Relaxed crystal structures

RuBe2 (P63/mmc), relaxed in r2SCAN:
{"group": "P6_3/mmc", "cell": {"a": 4.322, "c": 7.016}, "sites": [["Ru", "4f", "1/3", "2/3", 0.0617], ["Be", "2a", 0, 0, 0], ["Be", "6h", 0.8308, 0.6616, 0.25]]}

Cr2Ru2C (P63/mmc), relaxed in r2SCAN:
{"group": "P6_3/mmc", "cell": {"a": 2.702, "c": 17.722}, "sites": [["Cr", "4f", "1/3", "2/3", 0.1782], ["Ru", "4f", "1/3", "2/3", 0.9395], ["C", "2d", "1/3", "2/3", 0.75]]}

V2Ru2C (P63/mmc), relaxed in r2SCAN:
{"group": "P6_3/mmc", "cell": {"a": 2.75, "c": 18.081}, "sites": [["V", "4f", "1/3", "2/3", 0.1776], ["Ru", "4f", "1/3", "2/3", 0.9422], ["C", "2d", "1/3", "2/3", 0.75]]}

CoRu2Be3 (P63/mmc), relaxed in r2SCAN:
{"group": "P6_3/mmc", "cell": {"a": 4.452, "c": 6.873}, "sites": [["Ru", "4f", "1/3", "2/3", 0.0581], ["Co", "2a", 0, 0, 0], ["Be", "6h", 0.8293, 0.6586, 0.25]]}

NiRu2Be3 (P63/mmc), relaxed in r2SCAN:
{"group": "P6_3/mmc", "cell": {"a": 4.465, "c": 6.882}, "sites": [["Ru", "4f", "1/3", "2/3", 0.0545], ["Ni", "2a", 0, 0, 0], ["Be", "6h", 0.8283, 0.6566, 0.25]]}

FeRu2Be3 (P63/mmc), relaxed in r2SCAN:
{"group": "P6_3/mmc", "cell": {"a": 4.437, "c": 7.142}, "sites": [["Ru", "4f", "1/3", "2/3", 0.0615], ["Fe", "2a", 0, 0, 0], ["Be", "6h", 0.8276, 0.6552, 0.25]]}

RuBe (P63/mmc), relaxed in r2SCAN:
{"group": "P6_3/mmc", "cell": {"a": 4.635, "c": 6.87}, "sites": [["Ru", "4f", "1/3", "2/3", 0.0613], ["Ru", "2a", 0, 0, 0], ["Be", "6h", 0.8219, 0.6438, 0.25]]}
